Relaxed point defects in BAs (P63mc)

Each is one defect in a periodic cell, named by the atoms that it adds and removes. Nearby atoms may have rearranged, and its site needn't be the most stable one. Unless it was free, the lattice is the bulk crystal's, which may come from another functional.

One interstitial H atom (As36B36H, charge +1), loosely relaxed in r2SCAN+rVV10:
73
Lattice="10.0772 0 0 5.0386 8.7271 0 0 0 11.1288" pbc="T T T"
B 8.318 4.879 0.017
B 11.727 4.854 0
B 6.672 7.707 0.026
B 9.926 2.034 0.065
As 3.356 1.93 2.078
As 6.71 1.937 2.079
As 10.061 1.952 2.109
As 5.019 4.841 2.073
As 11.744 4.848 2.08
As 8.374 4.854 2.089
As 6.701 7.748 2.092
As 10.068 7.753 2.077
As 13.427 7.756 2.077
B 1.674 0.969 2.764
B 5.036 0.964 2.775
B 8.387 0.968 2.782
B 3.346 3.874 2.771
B 6.701 3.878 2.775
B 10.065 3.894 2.784
B 5.023 6.78 2.775
B 8.39 6.791 2.777
B 11.75 6.789 2.774
As 1.674 0.967 4.852
As 5.036 0.964 4.853
As 8.393 0.969 4.864
As 3.348 3.874 4.853
As 6.706 3.876 4.854
As 10.068 3.883 4.864
As 5.026 6.781 4.853
As 8.393 6.786 4.853
As 11.748 6.786 4.855
B 3.355 1.933 5.544
B 8.381 4.846 5.549
B 6.706 7.747 5.536
B 6.71 1.936 5.552
B 10.074 1.939 5.559
B 5.024 4.841 5.552
B 11.745 4.847 5.555
B 10.068 7.753 5.553
B 13.425 7.753 5.552
As 3.368 1.934 7.622
As 6.715 1.938 7.631
As 5.02 4.839 7.632
As 8.378 4.843 7.625
As 11.746 4.847 7.635
As 6.706 7.729 7.61
As 10.072 7.753 7.633
As 13.428 7.751 7.632
As 10.076 1.932 7.652
B 1.698 0.938 8.295
B 5.045 0.965 8.333
B 8.396 0.965 8.327
B 3.342 3.869 8.332
B 6.703 3.878 8.333
B 10.06 3.885 8.331
B 5.027 6.778 8.331
B 8.391 6.782 8.321
B 11.751 6.787 8.337
As 1.863 0.811 10.347
As 5.078 0.961 10.415
As 8.385 0.962 10.4
As 3.321 3.857 10.411
As 6.683 3.88 10.414
As 9.998 3.994 10.411
As 5.01 6.764 10.412
As 8.394 6.8 10.405
As 11.753 6.793 10.418
H 11.026 2.208 10.635
B 3.404 1.913 11.127
B 6.73 1.944 11.127
B 4.996 4.828 11.123
B 10.075 7.755 11.126
B 13.432 7.758 11.127

One interstitial H atom (As36B36H, atomic moments summing to 0.6 μB), loosely relaxed in r2SCAN+rVV10:
73
Lattice="10.0772 0 0 5.0386 8.7271 0 0 0 11.1288" pbc="T T T"
As 3.41 1.969 2.04
As 6.689 1.948 2.062
As 10.027 1.982 2.055
As 5.034 4.822 2.061
As 8.404 4.852 2.073
As 11.766 4.861 2.07
As 6.732 7.695 2.058
As 10.094 7.759 2.071
As 13.455 7.768 2.071
B 5.025 0.967 2.779
B 8.35 1.001 2.76
B 3.351 3.87 2.776
B 6.717 3.879 2.776
B 10.086 3.896 2.777
B 5.045 6.733 2.76
B 8.418 6.787 2.779
B 11.776 6.799 2.773
B 1.186 0.684 3.023
H 0.23 0.135 3.549
As 8.425 0.987 4.846
As 5.067 6.803 4.847
As 1.729 0.997 4.934
As 5.066 0.981 4.856
As 3.382 3.897 4.855
As 6.733 3.888 4.856
As 10.096 3.887 4.858
As 8.415 6.799 4.859
As 11.777 6.8 4.853
B 13.456 7.769 5.544
B 6.744 1.946 5.556
B 3.41 1.968 5.568
B 10.103 1.956 5.584
B 5.057 4.865 5.557
B 8.414 4.857 5.554
B 11.773 4.859 5.551
B 6.745 7.77 5.585
B 10.095 7.766 5.553
As 6.732 1.946 7.638
As 3.377 1.951 7.646
As 5.051 4.857 7.638
As 8.411 4.856 7.636
As 11.769 4.858 7.632
As 10.091 7.763 7.633
As 13.454 7.768 7.631
As 10.085 1.953 7.654
As 6.735 7.758 7.654
B 1.693 0.978 8.346
B 5.055 0.974 8.336
B 8.41 0.979 8.343
B 3.37 3.892 8.337
B 6.733 3.887 8.336
B 10.092 3.894 8.341
B 5.052 6.795 8.343
B 8.417 6.794 8.342
B 11.776 6.799 8.332
As 1.699 0.981 10.428
As 5.06 0.975 10.412
As 8.413 0.978 10.422
As 3.374 3.895 10.413
As 6.732 3.888 10.415
As 10.093 3.893 10.417
As 5.053 6.797 10.421
As 8.418 6.795 10.419
As 11.776 6.799 10.415
B 6.728 1.949 11.117
B 3.393 1.958 11.115
B 10.094 1.957 11.117
B 5.052 4.852 11.117
B 8.41 4.856 11.122
B 11.771 4.86 11.119
B 6.741 7.764 11.119
B 10.095 7.764 11.12
B 13.451 7.766 11.122

One interstitial H atom (As70B70H, charge -1), loosely relaxed in r2SCAN+rVV10:
141
Lattice="10.0772 5.8181 -5.5644 3.3591 11.6361 5.5644 11.7567 -2.909 5.5644" pbc="T T T"
As 8.393 4.847 -3.488
As 11.736 4.78 -3.49
As 10.005 7.771 -3.491
B 10.058 3.798 -2.803
B 6.718 3.878 -2.788
B 8.314 6.813 -2.803
B 11.191 6.461 -2.51
H 10.236 5.91 -1.979
As 1.702 0.982 -0.684
As 6.722 3.879 -0.705
As 10.084 3.873 -0.712
As 13.437 3.885 -0.699
As 16.794 3.882 -0.712
As 8.393 6.796 -0.712
As 15.124 6.795 -0.72
As 10.084 9.691 -0.701
As 13.448 9.697 -0.72
As 11.76 12.601 -0.712
As 11.771 6.793 -0.623
B 6.728 1.941 -0.003
B 10.08 1.94 0.002
B 13.439 1.945 -0.001
B 3.402 1.964 0.001
B 11.759 4.843 0.034
B 5.044 4.857 -0.003
B 8.4 4.852 -0.012
B 15.116 4.857 -0.006
B 18.468 4.854 -0.01
B 6.717 7.762 0.003
B 10.073 7.762 0.033
B 13.459 7.772 0.002
B 16.798 7.76 -0.004
B 8.403 10.667 -0.002
B 11.764 10.664 -0.007
B 15.118 10.67 -0.005
B 13.436 13.569 -0.009
As 5.037 -0.949 2.079
As 3.365 1.939 2.065
As 6.74 1.938 2.077
As 10.092 1.936 2.082
As 13.444 1.938 2.08
As 16.794 1.94 2.075
As 1.697 4.834 2.079
As 8.398 4.85 2.076
As 11.753 4.837 2.1
As 15.098 4.85 2.078
As 5.048 4.867 2.078
As 18.419 4.855 2.068
As 6.721 7.771 2.082
As 10.065 7.759 2.1
As 13.445 7.762 2.084
As 16.796 7.762 2.079
As 20.157 7.758 2.083
As 11.75 10.65 2.077
As 8.402 10.672 2.079
As 15.12 10.666 2.079
As 18.475 10.666 2.083
As 13.414 13.526 2.068
As 10.08 13.573 2.075
As 16.798 13.578 2.083
B 5.057 1.001 2.758
B 8.419 0.977 2.778
B 11.767 0.972 2.782
B 15.121 0.974 2.777
B 3.395 3.876 2.758
B 6.723 3.882 2.773
B 10.073 3.876 2.786
B 13.43 3.877 2.789
B 16.764 3.882 2.778
B 5.054 6.803 2.779
B 8.393 6.786 2.786
B 11.758 6.788 2.784
B 15.118 6.788 2.785
B 18.469 6.79 2.78
B 21.839 6.789 2.783
B 6.726 9.706 2.783
B 10.074 9.692 2.788
B 13.438 9.698 2.785
B 16.795 9.697 2.784
B 20.152 9.697 2.782
B 8.407 12.607 2.776
B 11.746 12.577 2.777
B 15.116 12.601 2.78
B 18.474 12.604 2.782
B 16.801 15.518 2.783
As 10.082 -1.939 4.863
As 8.404 0.973 4.857
As 11.763 0.969 4.863
As 15.129 0.972 4.856
As 6.722 3.88 4.857
As 10.077 3.878 4.864
As 13.44 3.874 4.866
As 16.797 3.882 4.86
As 5.045 6.79 4.857
As 8.398 6.786 4.865
As 11.76 6.788 4.866
As 15.121 6.787 4.865
As 18.478 6.788 4.863
As 3.364 9.699 4.862
As 6.723 9.701 4.863
As 10.077 9.7 4.865
As 13.44 9.7 4.865
As 16.798 9.697 4.865
As 20.158 9.696 4.863
As 8.409 12.613 4.854
As 11.762 12.604 4.859
As 15.119 12.608 4.863
As 18.478 12.607 4.863
As 21.837 12.606 4.859
B 11.762 -0.967 5.566
B 10.081 1.94 5.566
B 13.444 1.936 5.563
B 8.398 4.849 5.567
B 11.758 4.848 5.564
B 15.118 4.849 5.566
B 6.72 7.762 5.565
B 10.077 7.76 5.564
B 13.44 7.761 5.566
B 16.799 7.76 5.568
B 5.044 10.672 5.566
B 8.399 10.676 5.564
B 11.758 10.669 5.566
B 15.119 10.67 5.569
B 18.477 10.668 5.566
B 21.839 10.667 5.559
B 20.157 13.581 5.559
B 23.512 13.576 5.562
As 11.758 4.845 7.644
As 15.119 4.846 7.646
As 10.076 7.759 7.644
As 13.436 7.757 7.647
As 11.757 10.67 7.646
As 18.475 10.665 7.649
As 16.797 7.759 7.651
As 15.119 10.666 7.651
B 13.438 3.869 8.338
B 11.754 6.786 8.344
B 15.116 6.786 8.346
B 10.071 9.703 8.337
B 13.434 9.698 8.346
B 16.795 9.696 8.358
